Relaxed crystal structures

AgCdF4 (P21/c), relaxed in r2SCAN:
{"group": "P2_1/c", "cell": {"a": 7.201, "b": 5.034, "c": 6.301, "beta": 127.83}, "sites": [["Ag", "2a", 0, 0, 0], ["Cd", "2b", 0.5, 0, 0], ["F", "4e", 0.1641, 0.2863, 0.2952], ["F", "4e", 0.6612, 0.3083, 0.3237]]}
